Relaxed crystal structures

NiCoSn2O6 (R-3), relaxed in r2SCAN+U:
{"group": "R-3", "cell": {"a": 5.283, "c": 28.039}, "sites": [["Co", "6c", 0, 0, 0.18], ["Ni", "6c", 0, 0, 0.6766], ["Sn", "6c", 0, 0, 0.0732], ["Sn", "6c", 0, 0, 0.574], ["O", "18f", 0.0075, 0.3033, 0.1239], ["O", "18f", 0.0032, 0.3026, 0.6247]]}

NiMnSn2O6 (R-3), relaxed in r2SCAN+U:
{"group": "R-3", "cell": {"a": 5.314, "c": 28.517}, "sites": [["Mn", "6c", 0, 0, 0.181], ["Ni", "6c", 0, 0, 0.6768], ["Sn", "6c", 0, 0, 0.0724], ["Sn", "6c", 0, 0, 0.5765], ["O", "18f", 0.0162, 0.3063, 0.1219], ["O", "18f", 0.0039, 0.3042, 0.6256]]}

NiMnGe2O6 (R-3), relaxed in r2SCAN+U:
{"group": "R-3", "cell": {"a": 4.976, "c": 28.13}, "sites": [["Mn", "6c", 0, 0, 0.1821], ["Ni", "6c", 0, 0, 0.6776], ["Ge", "6c", 0, 0, 0.0756], ["Ge", "6c", 0, 0, 0.5798], ["O", "18f", 0.0364, 0.3189, 0.1191], ["O", "18f", 0.0218, 0.3165, 0.623]]}

LiNi2MnO4 (Cmmm), relaxed in r2SCAN+U:
{"group": "Cmmm", "cell": {"a": 8.556, "b": 5.889, "c": 2.892}, "sites": [["Mn", "2a", 0, 0, 0], ["Li", "2b", 0.5, 0, 0], ["Ni", "4f", 0.25, 0.25, 0.5], ["O", "4j", 0, 0.2236, 0.5], ["O", "4g", 0.2575, 0, 0]]}

NiMn2TiO6 (R-3), relaxed in r2SCAN+U:
{"group": "R-3", "cell": {"a": 5.024, "c": 27.943}, "sites": [["Mn", "6c", 0, 0, 0.181], ["Ni", "6c", 0, 0, 0.6765], ["Ti", "6c", 0, 0, 0.0745], ["Mn", "6c", 0, 0, 0.5795], ["O", "18f", 0.0373, 0.3237, 0.1209], ["O", "18f", 0.0132, 0.3095, 0.6237]]}

NiMn2TiO6 (R3), relaxed in r2SCAN+U:
{"group": "R3", "cell": {"a": 5.068, "c": 13.521}, "sites": [["Ti", "3a", 0, 0, 0], ["Mn", "3a", 0, 0, 0.4997], ["Ni", "3a", 0, 0, 0.2939], ["Mn", "3a", 0, 0, 0.7838], ["O", "9b", 0.0627, 0.3505, 0.0693], ["O", "9b", 0.6654, 0.959, 0.5688]]}
